Relaxed structures from a DFT study of self-trapped holes (a peroxide at charge +2) in amorphous InGaZnO4 (cooled at 3 K/ps)

They can include metastable forms and reference structures, such as a clean host or a free molecule. Learned potentials proposed many of the starting structures, and made any amorphous part.

A periodic cell (24 Ga, 24 In, 96 O and 24 Zn atoms, charge +2), relaxed in r2SCAN:
168
Lattice="12.7998 0 0 0 12.7998 0 0 0 12.7998" pbc="T T T"
In 1.738 2.631 0.13
O 6.997 11.335 0.106
O 4.147 6.524 0.273
O 6.466 8.7 0.437
O 1.55 11.885 0.362
O 4.194 3.426 0.677
O 9.596 10.392 0.678
O 11.415 12.366 0.796
O 1.806 4.83 0.878
In 9.97 6.302 0.939
O 12.694 1.996 1.05
O 11.373 7.74 1.011
Ga 3.532 8.181 0.962
O 1.712 8.235 1.103
O 9.04 4.411 1.241
Ga 3.642 5.102 1.293
O 4.558 10.68 1.265
In 3.274 12.358 1.302
O 5.152 0.51 1.434
O 11.656 4.891 1.54
Ga 0.156 11.639 1.513
O 12.571 9.884 1.568
Zn 9.459 12.335 1.651
O 2.613 1.574 1.756
Ga 6.199 11.699 1.787
In 10.838 3.037 1.935
Ga 7.342 4.62 1.937
O 6.471 6.21 1.894
Ga 4.658 2.194 2.036
O 9.545 1.461 2.069
Ga 0.512 5.195 2.241
In 10.544 9.266 2.342
O 6.465 3.029 2.388
Zn 6.894 8.323 2.422
O 8.918 7.832 2.491
O 7.594 12.644 2.608
O 4.303 8.19 2.654
Ga 0.788 8.684 2.704
In 0.842 1.592 2.959
O 3.741 5.112 3.101
O 6.431 10.323 3.13
O 0.637 6.76 3.177
O 0.303 12.319 3.245
O 10.048 11.205 3.254
O 0.903 3.776 3.376
In 8.09 1.749 3.512
In 4.2 10.082 3.517
O 3.231 11.972 3.477
O 4.192 2.405 3.835
O 8.073 4.807 3.788
O 11.632 1.958 3.896
O 11.986 8.86 3.88
O 1.969 9.566 3.904
O 9.139 3.765 3.985
In 4.719 6.656 4.09
Zn 5.823 3.645 4.244
Zn 2.707 3.759 4.153
Zn 8.61 6.874 4.224
In 8.085 11.334 4.16
In 11.116 12.72 4.326
O 10.54 6.224 4.426
O 6.619 7.59 4.383
Ga 12.073 7.134 4.452
Zn 3.941 0.611 4.563
O 9.079 0.318 5.017
O 1.491 1.692 5.021
In 1.386 11.445 5.008
O 6.943 2.363 5.096
Zn 12.789 2.986 5.146
O 5.406 5.091 5.417
O 8.281 9.801 5.457
Zn 1.874 8.435 5.56
O 4.709 9.971 5.608
O 5.578 12.704 5.646
In 9.985 4.7 5.711
O 3.417 7.292 5.718
O 0.397 7.133 5.926
O 12.19 11.848 5.905
O 2.221 4.306 5.996
In 6.458 8.893 6.015
O 2.924 12.44 6.235
O 12.111 4.38 6.262
O 8.595 6.286 6.311
Ga 5.963 1.559 6.401
Ga 0.904 5.476 6.465
Zn 4.105 4.258 6.63
O 1.339 9.984 6.633
Ga 4.515 11.515 6.614
O 4.325 2.348 6.734
Zn 6.745 5.746 6.672
Zn 8.726 0.587 6.876
In 2.326 1.623 6.954
Zn 12.215 9.84 7.118
Ga 9.037 10.022 7.134
O 10.471 8.949 7.278
O 5.793 7.433 7.43
Ga 3.946 7.269 7.461
O 7.249 1.548 7.687
O 9.697 3.978 7.657
Zn 9.772 7.178 7.653
Zn 12.035 12.707 7.692
O 8.577 11.648 7.787
O 7.471 9.337 7.94
O 0.592 1.167 7.991
O 3.911 5.501 8.121
O 10.217 0.951 8.197
Zn 11.737 4.697 8.295
O 0.772 5.621 8.331
O 4.953 11.091 8.347
O 6.507 4.777 8.37
Zn 1.921 9.847 8.579
O 2.443 2.89 8.815
Zn 8.329 4.831 8.82
O 3.181 8.282 8.784
O 11.357 11.231 8.762
Ga 10.037 2.606 8.875
O 11.021 6.357 8.926
O 0.144 9.047 8.902
Zn 6.832 10.971 8.99
Zn 2.281 4.813 9.081
O 8.535 6.768 9.322
In 6.796 7.936 9.325
O 4.663 0.845 9.359
Zn 0.002 7.191 9.425
In 6.724 1.823 9.621
O 11.628 3.217 9.576
Ga 5.11 5.115 9.57
In 9.57 12.176 9.608
O 2.314 11.354 9.789
Ga 4.049 11.929 9.767
In 0.682 2.1 9.857
Ga 11.525 9.745 9.932
Ga 3.69 2.227 10.026
O 8.566 3.078 9.965
O 7.42 12.527 10.074
O 5.156 3.36 10.252
O 5.563 6.711 10.517
Ga 9.937 6.835 10.616
O 3.243 5.361 10.656
In 3.368 7.485 10.728
O 6.632 9.591 10.668
O 9.715 10.259 10.698
O 11.315 8.066 10.872
O 12.784 0.68 11.153
O 1.196 7.251 11.164
Zn 1.096 11.859 11.227
O 2.581 1.641 11.316
O 0.737 3.774 11.366
O 4.887 11.725 11.414
O 10.098 0.028 11.515
Zn 11.667 4.061 11.489
O 12.369 10.452 11.537
O 10.208 5.28 11.617
Ga 6.529 12.652 11.718
O 6.718 1.679 11.789
Zn 1.586 5.476 11.812
In 8.76 3.632 12.023
O 8.631 7.323 12.1
O 3.839 8.979 12.075
Zn 5.603 3.208 12.214
In 8.251 9.427 12.152
Ga 10.705 11.173 12.182
Ga 5.367 10.047 12.274
Ga 11.495 1.063 12.406
O 10.584 2.68 12.438
O 6.93 4.587 12.436
In 0.016 8.498 12.517
In 6.398 6.66 12.594

A periodic cell (24 Ga, 24 In, 96 O and 24 Zn atoms, charge +2), relaxed in HSE06:
168
Lattice="12.7998 0 0 0 12.7998 0 0 0 12.7998" pbc="T T T"
In 1.71 2.607 0.12
O 6.989 11.33 0.1
O 4.151 6.506 0.295
O 6.477 8.682 0.425
O 1.557 11.896 0.382
O 4.245 3.43 0.691
O 9.595 10.387 0.67
O 11.409 12.372 0.791
O 1.814 4.806 0.884
In 9.973 6.313 0.935
O 11.373 7.743 1.004
Ga 3.527 8.156 0.967
O 12.682 1.996 1.053
O 1.709 8.247 1.102
O 9.015 4.444 1.23
Ga 3.65 5.082 1.306
O 4.561 10.691 1.261
In 3.273 12.361 1.329
O 5.146 0.506 1.462
Ga 0.151 11.644 1.511
O 11.639 4.883 1.561
O 12.569 9.89 1.562
O 2.597 1.579 1.742
Zn 9.469 12.354 1.656
Ga 6.204 11.701 1.78
In 10.852 3.022 1.916
O 6.506 6.196 1.856
Ga 4.689 2.199 2.031
Ga 7.381 4.636 2.04
O 9.544 1.484 2.1
Ga 0.508 5.184 2.232
In 10.549 9.269 2.325
O 6.493 3.04 2.409
Zn 6.902 8.305 2.416
O 8.933 7.842 2.509
O 7.605 12.643 2.604
O 4.289 8.19 2.664
Ga 0.782 8.688 2.697
In 0.846 1.59 2.959
O 3.746 5.121 3.11
O 6.437 10.33 3.119
O 0.624 6.755 3.154
O 10.061 11.211 3.247
O 0.311 12.323 3.241
O 0.897 3.771 3.364
In 8.09 1.74 3.533
In 4.212 10.084 3.503
O 3.237 11.957 3.472
O 4.19 2.402 3.814
O 8.087 4.807 3.846
O 11.65 1.943 3.891
O 11.978 8.848 3.854
O 1.955 9.568 3.904
O 9.114 3.78 4.041
In 4.692 6.664 4.117
In 8.104 11.323 4.133
Zn 2.698 3.757 4.151
Zn 5.796 3.62 4.269
Zn 8.632 6.901 4.253
In 11.117 12.727 4.323
Ga 12.076 7.131 4.433
O 6.599 7.585 4.387
O 10.545 6.228 4.457
Zn 3.929 0.609 4.556
O 9.079 0.302 5.016
O 1.518 1.733 5.015
In 1.367 11.421 5.007
O 6.926 2.335 5.099
Zn 12.791 3.003 5.124
O 5.395 5.09 5.42
O 8.248 9.818 5.454
Zn 1.865 8.435 5.557
O 4.715 9.983 5.587
In 9.992 4.715 5.736
O 3.425 7.317 5.735
O 5.539 12.716 5.656
O 0.396 7.127 5.904
O 12.198 11.879 5.887
O 2.218 4.346 5.981
In 6.441 8.897 6.006
O 2.893 12.422 6.224
O 12.108 4.379 6.265
O 8.601 6.288 6.328
Ga 5.942 1.555 6.414
Ga 0.89 5.481 6.471
Zn 4.087 4.26 6.635
O 1.316 9.98 6.634
Ga 4.493 11.512 6.602
O 4.301 2.342 6.723
Zn 6.738 5.756 6.668
Zn 8.711 0.576 6.883
In 2.315 1.6 6.95
Zn 12.203 9.822 7.141
Ga 9.015 10.018 7.122
O 10.451 8.953 7.253
O 5.791 7.449 7.428
Ga 3.951 7.27 7.474
O 7.227 1.542 7.696
O 9.709 3.981 7.668
Zn 9.773 7.188 7.674
Zn 12.03 12.709 7.687
O 8.583 11.637 7.793
O 7.456 9.333 7.927
O 0.608 1.147 8.009
O 3.922 5.506 8.127
O 10.207 0.947 8.201
Zn 11.739 4.697 8.306
O 0.773 5.622 8.333
O 4.94 11.095 8.331
O 6.52 4.811 8.376
Zn 1.913 9.844 8.582
O 2.436 2.886 8.806
Zn 8.335 4.83 8.834
O 3.176 8.278 8.79
O 11.361 11.225 8.764
Ga 10.038 2.601 8.877
O 11.022 6.357 8.942
O 0.137 9.044 8.912
Zn 6.821 10.962 8.988
Zn 2.293 4.813 9.072
O 8.543 6.78 9.339
In 6.804 7.932 9.318
O 4.655 0.835 9.365
Zn 0.004 7.19 9.445
In 6.726 1.811 9.63
O 11.634 3.201 9.571
Ga 5.125 5.125 9.575
In 9.573 12.16 9.601
O 2.313 11.351 9.796
Ga 4.044 11.92 9.76
In 0.692 2.1 9.856
Ga 11.535 9.752 9.948
Ga 3.689 2.227 10.009
O 8.575 3.066 9.968
O 7.429 12.515 10.068
O 5.146 3.359 10.219
O 5.554 6.733 10.504
O 3.244 5.381 10.649
Ga 9.947 6.847 10.627
In 3.367 7.49 10.723
O 6.655 9.574 10.666
O 9.725 10.258 10.703
O 11.326 8.072 10.877
O 0.004 0.704 11.172
O 1.201 7.249 11.183
Zn 1.103 11.864 11.245
O 2.58 1.667 11.307
O 0.738 3.773 11.368
O 4.896 11.686 11.389
O 10.118 0.017 11.494
Zn 11.665 4.038 11.48
O 10.231 5.29 11.621
O 12.372 10.451 11.551
Ga 6.517 12.627 11.696
O 6.666 1.648 11.766
Zn 1.614 5.466 11.82
In 8.774 3.689 12.007
O 8.661 7.333 12.111
O 3.854 8.952 12.088
In 8.255 9.421 12.148
Zn 5.623 3.232 12.185
O 6.941 4.624 12.245
Ga 10.704 11.169 12.183
Ga 5.371 10.031 12.284
Ga 11.485 1.061 12.392
O 10.563 2.677 12.44
In 0.019 8.494 12.52
In 6.406 6.645 12.58

A periodic cell (24 Ga, 24 In, 96 O and 24 Zn atoms, charge +1, net moment 1 μB), relaxed in r2SCAN:
168
Lattice="12.7998 0 0 0 12.7998 0 0 0 12.7998" pbc="T T T"
In 1.567 2.45 0.061
O 7.046 11.373 0.086
O 4.111 6.445 0.289
O 6.432 8.686 0.395
O 1.622 11.86 0.37
O 9.625 10.399 0.644
In 9.947 6.345 0.823
O 11.503 12.302 0.761
O 4.527 3.502 0.866
O 1.808 4.683 0.866
O 11.358 7.75 0.972
Ga 3.491 8.089 0.952
O 12.562 1.989 1.133
O 1.674 8.11 1.095
O 9.003 4.485 1.214
O 4.587 10.8 1.223
O 11.685 4.932 1.349
Ga 3.623 5.02 1.348
In 3.332 12.541 1.261
O 5.253 0.581 1.476
O 12.602 9.836 1.548
Ga 0.235 11.581 1.517
Zn 9.517 12.272 1.632
O 2.482 1.608 1.777
In 10.764 3.136 1.786
O 6.463 6.155 1.839
Ga 6.258 11.76 1.761
O 9.794 1.352 2.11
Ga 5.165 2.3 2.109
Ga 0.501 5.142 2.195
Ga 7.521 4.754 2.275
In 10.54 9.206 2.313
O 8.848 7.865 2.446
Zn 6.809 8.328 2.373
O 6.899 2.993 2.458
O 4.327 8.2 2.6
O 7.689 12.662 2.604
Ga 0.765 8.61 2.694
In 0.835 1.536 3.051
O 6.434 10.353 3.07
O 3.485 5.183 3.154
O 0.555 6.696 3.158
O 10.032 11.081 3.233
O 0.333 12.2 3.278
O 0.685 3.743 3.427
In 4.219 10.115 3.432
O 3.24 11.978 3.465
In 8.393 1.716 3.594
O 4.53 2.552 3.813
O 11.978 8.814 3.874
O 1.992 9.494 3.851
O 10.148 3.272 4.05
O 7.933 4.995 4.065
In 4.649 6.638 4.08
In 8.069 11.279 4.125
Zn 2.683 3.632 4.167
Zn 8.492 7.026 4.236
Zn 3.883 0.761 4.425
O 11.945 1.526 4.379
Zn 6.159 3.723 4.412
O 10.416 6.305 4.443
O 6.493 7.679 4.351
In 11.162 12.4 4.388
Ga 12.022 7.077 4.47
O 2.12 1.702 4.756
Zn 12.075 3.333 4.81
O 9.149 0.162 5.036
In 1.505 11.351 5.001
O 7.231 2.354 5.203
O 5.379 5.13 5.441
O 8.244 9.757 5.442
In 9.547 4.726 5.512
Zn 1.869 8.356 5.497
O 4.679 10.047 5.549
O 5.474 12.791 5.561
O 3.408 7.253 5.733
O 0.409 7.084 5.899
In 6.373 8.929 6.029
O 12.247 11.606 5.965
O 2.188 4.19 6.06
O 12.008 4.537 6.223
Ga 5.973 1.588 6.346
O 8.471 6.467 6.341
O 2.804 12.398 6.392
Ga 0.876 5.403 6.46
Zn 4.091 4.282 6.62
O 1.421 9.883 6.607
Ga 4.462 11.588 6.57
Zn 6.661 5.857 6.712
O 4.367 2.389 6.78
Zn 8.7 0.555 6.852
In 2.31 1.703 6.865
Zn 12.262 9.766 7.025
Ga 9.007 9.997 7.113
O 10.477 8.982 7.303
O 9.554 4.049 7.533
Ga 3.867 7.259 7.494
O 5.701 7.5 7.462
Zn 9.738 7.204 7.625
Zn 12.035 12.676 7.624
O 7.204 1.451 7.684
O 0.48 1.273 7.792
O 8.596 11.625 7.784
O 7.441 9.341 7.926
O 10.197 0.972 8.144
Zn 11.582 4.764 8.144
O 3.848 5.491 8.138
O 0.731 5.568 8.337
O 4.968 11.102 8.287
O 6.448 4.828 8.36
Zn 1.914 9.859 8.555
Ga 9.917 2.651 8.719
Zn 8.259 4.876 8.844
O 3.118 8.274 8.816
O 0.128 9.037 8.848
O 11.411 11.329 8.845
O 2.358 2.781 8.923
O 10.981 6.406 8.904
Zn 6.836 10.994 8.969
Zn 2.239 4.743 9.092
O 4.631 0.823 9.349
O 8.49 6.801 9.321
In 6.747 7.962 9.331
Zn 0.002 7.17 9.393
O 11.484 3.292 9.478
In 6.661 1.833 9.589
Ga 5.068 5.11 9.59
In 9.581 12.203 9.592
In 0.449 2.146 9.673
Ga 4.058 11.903 9.726
O 2.309 11.361 9.781
O 8.508 3.084 9.878
Ga 11.538 9.76 9.888
Ga 3.637 2.149 10.11
O 7.444 12.539 10.062
O 5.098 3.329 10.178
O 5.474 6.755 10.494
Ga 9.919 6.879 10.574
O 3.216 5.313 10.662
In 3.327 7.45 10.74
O 6.62 9.617 10.656
O 9.73 10.28 10.683
O 11.321 8.086 10.848
O 1.167 7.176 11.16
O 0.214 0.887 11.307
O 0.686 3.713 11.296
Zn 1.134 11.864 11.257
Zn 11.624 4.088 11.431
O 4.906 11.703 11.376
O 10.241 0.037 11.466
O 12.425 10.445 11.499
O 10.169 5.302 11.56
O 3.034 1.623 11.703
Ga 6.529 12.663 11.688
O 6.715 1.696 11.763
Zn 1.586 5.388 11.829
In 8.693 3.661 11.945
O 6.908 4.675 11.954
Zn 5.575 3.258 12.124
O 8.646 7.376 12.074
O 3.796 8.953 12.102
In 8.229 9.47 12.134
Ga 10.761 11.155 12.152
Ga 5.314 10.049 12.293
O 10.519 2.69 12.374
Ga 11.511 1.074 12.455
In 0.024 8.474 12.486
In 6.375 6.614 12.566

A periodic cell (24 Ga, 24 In, 96 O and 24 Zn atoms, charge +1, net moment 1 μB), relaxed in HSE06:
168
Lattice="12.7998 0 0 0 12.7998 0 0 0 12.7998" pbc="T T T"
In 1.583 2.468 0.067
O 7.019 11.355 0.085
O 4.132 6.447 0.307
O 6.452 8.674 0.39
O 1.618 11.867 0.384
O 9.623 10.399 0.634
O 11.494 12.319 0.75
O 4.499 3.491 0.844
In 9.968 6.339 0.847
O 1.812 4.698 0.871
O 11.367 7.748 0.97
Ga 3.503 8.089 0.959
O 12.57 1.997 1.094
O 1.688 8.147 1.088
O 9.007 4.492 1.205
O 4.579 10.789 1.231
Ga 3.631 5.024 1.348
In 3.314 12.512 1.309
O 11.667 4.902 1.438
O 5.224 0.567 1.513
O 12.599 9.843 1.534
Ga 0.216 11.589 1.511
Zn 9.521 12.288 1.623
O 2.472 1.592 1.772
In 10.766 3.095 1.808
O 6.522 6.168 1.834
Ga 6.241 11.743 1.763
O 9.689 1.385 2.05
Ga 5.101 2.296 2.106
Ga 0.509 5.134 2.211
Ga 7.542 4.747 2.285
In 10.555 9.224 2.301
Zn 6.842 8.311 2.381
O 6.825 3.022 2.476
O 8.884 7.879 2.473
O 4.315 8.205 2.619
O 7.673 12.633 2.6
Ga 0.774 8.625 2.683
In 0.814 1.531 3.016
O 3.539 5.195 3.146
O 0.573 6.705 3.141
O 6.437 10.342 3.075
O 10.068 11.117 3.225
O 0.326 12.214 3.265
O 0.776 3.742 3.419
In 4.224 10.112 3.444
O 3.228 11.96 3.476
In 8.3 1.688 3.564
O 4.453 2.537 3.803
O 11.984 8.815 3.844
O 1.98 9.507 3.858
O 9.861 3.304 3.99
O 11.798 1.668 4.133
O 8.009 4.957 4.067
In 4.645 6.653 4.101
In 8.11 11.259 4.093
Zn 2.699 3.632 4.153
Zn 8.528 6.991 4.243
Zn 3.822 0.758 4.446
Zn 6.125 3.7 4.402
Ga 12.044 7.089 4.442
O 6.505 7.651 4.37
In 11.159 12.508 4.369
O 10.456 6.301 4.467
O 2.011 1.682 4.804
O 9.129 0.171 5.021
Zn 12.43 3.198 4.984
In 1.463 11.354 4.995
O 7.142 2.295 5.176
O 5.378 5.12 5.432
O 8.223 9.78 5.444
Zn 1.865 8.374 5.507
O 4.687 10.032 5.549
In 9.659 4.738 5.56
O 5.41 12.79 5.58
O 3.413 7.274 5.745
O 0.405 7.089 5.884
O 12.231 11.685 5.936
O 2.168 4.231 6.033
In 6.377 8.925 6.02
O 12.021 4.496 6.236
Ga 5.93 1.568 6.365
O 8.509 6.427 6.358
O 2.778 12.365 6.394
Ga 0.874 5.436 6.474
Zn 4.068 4.282 6.607
O 1.376 9.901 6.603
Ga 4.44 11.563 6.571
Zn 6.676 5.848 6.691
Zn 8.674 0.554 6.849
O 4.325 2.383 6.774
In 2.317 1.643 6.89
Zn 12.231 9.812 7.05
Ga 8.991 10.003 7.107
O 10.459 8.994 7.281
Ga 3.89 7.26 7.497
O 5.718 7.499 7.456
O 9.588 4.033 7.555
Zn 9.751 7.218 7.643
Zn 12.014 12.701 7.625
O 7.177 1.463 7.689
O 0.475 1.294 7.799
O 8.591 11.624 7.787
O 7.435 9.334 7.916
O 10.176 0.97 8.149
O 3.864 5.492 8.133
Zn 11.612 4.754 8.182
O 0.743 5.578 8.341
O 4.958 11.105 8.287
O 6.468 4.853 8.363
Zn 1.906 9.856 8.551
Ga 9.927 2.642 8.749
Zn 8.278 4.878 8.83
O 3.128 8.272 8.812
O 11.405 11.312 8.82
O 2.364 2.781 8.921
O 10.992 6.4 8.916
O 0.124 9.044 8.859
Zn 6.828 10.979 8.971
Zn 2.259 4.746 9.082
O 8.511 6.808 9.339
In 6.767 7.949 9.325
O 4.629 0.822 9.359
Zn 0.004 7.183 9.411
O 11.505 3.268 9.489
In 6.67 1.821 9.601
Ga 5.087 5.119 9.582
In 9.582 12.186 9.583
In 0.479 2.147 9.688
Ga 4.053 11.902 9.725
O 2.308 11.364 9.778
O 8.517 3.085 9.896
Ga 11.549 9.768 9.903
Ga 3.651 2.162 10.104
O 7.451 12.526 10.059
O 5.106 3.34 10.173
O 5.491 6.757 10.491
O 3.224 5.344 10.65
Ga 9.935 6.884 10.592
In 3.338 7.464 10.731
O 6.655 9.593 10.653
O 9.742 10.278 10.684
O 11.334 8.09 10.852
O 1.182 7.193 11.174
O 0.195 0.873 11.275
O 0.703 3.721 11.302
Zn 1.143 11.871 11.265
O 10.247 0.03 11.443
Zn 11.635 4.061 11.433
O 4.915 11.666 11.354
O 12.423 10.448 11.509
O 10.204 5.311 11.577
O 2.986 1.635 11.665
O 6.668 1.661 11.746
Ga 6.519 12.634 11.672
Zn 1.61 5.397 11.828
In 8.726 3.711 11.946
O 6.923 4.676 11.966
Zn 5.597 3.258 12.125
O 8.676 7.373 12.091
O 3.826 8.933 12.105
In 8.243 9.453 12.131
Ga 10.758 11.16 12.149
Ga 5.334 10.037 12.299
Ga 11.51 1.079 12.427
O 10.517 2.691 12.37
In 0.028 8.477 12.49
In 6.382 6.61 12.573

A periodic cell (24 Ga, 24 In, 96 O and 24 Zn atoms, charge +1, net moment 1 μB), relaxed in HSE06:
168
Lattice="12.7998 0 0 0 12.7998 0 0 0 12.7998" pbc="T T T"
In 1.573 2.458 0.066
O 7.022 11.359 0.086
O 4.128 6.441 0.315
O 6.448 8.674 0.391
O 1.616 11.87 0.391
O 9.62 10.399 0.636
In 9.967 6.342 0.831
O 11.491 12.317 0.754
O 4.518 3.492 0.859
O 1.815 4.688 0.87
O 11.362 7.753 0.968
Ga 3.496 8.083 0.961
O 12.562 1.992 1.103
O 1.681 8.144 1.092
O 9.015 4.495 1.209
O 4.578 10.795 1.229
In 3.313 12.521 1.314
O 11.678 4.911 1.391
Ga 3.631 5.015 1.356
O 5.227 0.57 1.516
O 12.595 9.846 1.544
Ga 0.216 11.591 1.519
Zn 9.519 12.291 1.624
O 2.459 1.594 1.775
In 10.768 3.105 1.77
O 6.52 6.164 1.837
Ga 6.242 11.749 1.761
O 9.688 1.396 2.038
Ga 5.135 2.299 2.114
Ga 0.506 5.137 2.196
Ga 7.549 4.751 2.29
In 10.548 9.218 2.303
Zn 6.836 8.313 2.381
O 6.861 3.015 2.475
O 8.875 7.879 2.472
O 4.31 8.203 2.619
O 7.677 12.638 2.602
Ga 0.765 8.623 2.689
In 0.813 1.537 3.036
O 0.561 6.701 3.136
O 6.433 10.346 3.07
O 3.519 5.191 3.155
O 10.055 11.106 3.225
O 0.323 12.217 3.276
O 0.731 3.744 3.417
In 4.224 10.111 3.442
O 3.233 11.96 3.477
In 8.333 1.689 3.569
O 4.486 2.544 3.808
O 11.973 8.805 3.85
O 1.975 9.505 3.859
O 10.067 3.255 4.022
O 7.996 4.96 4.075
In 4.639 6.649 4.102
In 8.096 11.26 4.097
O 11.8 1.618 4.183
Zn 2.688 3.627 4.162
Zn 8.514 6.994 4.24
Zn 3.843 0.761 4.439
Zn 6.15 3.711 4.409
Ga 12.035 7.077 4.446
O 6.493 7.66 4.369
In 11.157 12.456 4.386
O 10.447 6.282 4.457
O 2.051 1.688 4.779
Zn 12.242 3.29 4.88
O 9.133 0.162 5.023
In 1.478 11.351 5.002
O 7.187 2.311 5.183
O 5.379 5.124 5.435
O 8.218 9.78 5.446
In 9.603 4.734 5.545
Zn 1.86 8.368 5.506
O 4.689 10.044 5.546
O 5.432 12.796 5.572
O 3.414 7.277 5.746
O 0.411 7.076 5.877
O 2.181 4.218 6.045
In 6.371 8.928 6.023
O 12.239 11.664 5.95
O 12.016 4.515 6.241
Ga 5.947 1.577 6.355
O 8.498 6.443 6.356
O 2.786 12.38 6.387
Ga 0.876 5.418 6.47
Zn 4.08 4.282 6.613
O 1.388 9.896 6.607
Ga 4.447 11.578 6.566
Zn 6.668 5.861 6.696
O 4.339 2.383 6.772
Zn 8.68 0.552 6.852
In 2.309 1.671 6.87
Zn 12.238 9.805 7.052
Ga 8.991 10 7.108
O 10.461 8.993 7.278
O 9.573 4.032 7.541
Ga 3.884 7.261 7.5
O 5.712 7.507 7.461
Zn 9.75 7.217 7.64
Zn 12.023 12.697 7.632
O 7.183 1.463 7.687
O 0.489 1.28 7.807
O 8.596 11.622 7.788
O 7.434 9.335 7.919
O 3.864 5.495 8.136
O 10.18 0.97 8.15
Zn 11.604 4.759 8.171
O 0.742 5.579 8.339
O 4.96 11.113 8.283
O 6.464 4.856 8.363
Zn 1.909 9.856 8.555
Ga 9.924 2.645 8.739
Zn 8.274 4.878 8.83
O 3.127 8.273 8.818
O 11.408 11.313 8.828
O 2.365 2.786 8.92
O 10.988 6.402 8.915
O 0.125 9.043 8.86
Zn 6.828 10.98 8.971
Zn 2.258 4.749 9.082
O 8.507 6.808 9.335
In 6.764 7.951 9.328
O 4.632 0.824 9.365
Zn 0.005 7.18 9.408
O 11.502 3.271 9.478
In 6.668 1.821 9.598
Ga 5.085 5.12 9.586
In 9.584 12.185 9.585
In 0.478 2.15 9.684
Ga 4.055 11.904 9.723
O 2.311 11.362 9.784
O 8.516 3.086 9.89
Ga 11.549 9.767 9.906
Ga 3.65 2.164 10.103
O 7.453 12.526 10.058
O 5.107 3.341 10.173
O 5.49 6.757 10.496
Ga 9.932 6.886 10.586
O 3.225 5.343 10.652
In 3.335 7.462 10.734
O 6.652 9.594 10.654
O 9.742 10.276 10.686
O 11.334 8.088 10.852
O 1.18 7.189 11.176
O 0.203 0.879 11.282
O 0.699 3.718 11.301
Zn 1.145 11.869 11.271
O 10.25 0.026 11.445
Zn 11.631 4.068 11.421
O 4.916 11.666 11.353
O 12.424 10.445 11.514
O 10.194 5.309 11.568
O 2.997 1.646 11.673
O 6.674 1.662 11.745
Ga 6.52 12.635 11.67
Zn 1.61 5.391 11.829
In 8.719 3.706 11.941
O 6.921 4.674 11.972
Zn 5.592 3.254 12.125
O 8.674 7.375 12.088
O 3.822 8.93 12.11
In 8.239 9.454 12.132
Ga 10.757 11.156 12.152
Ga 5.328 10.038 12.303
Ga 11.51 1.073 12.426
O 10.516 2.688 12.354
In 0.028 8.476 12.491
In 6.376 6.608 12.577
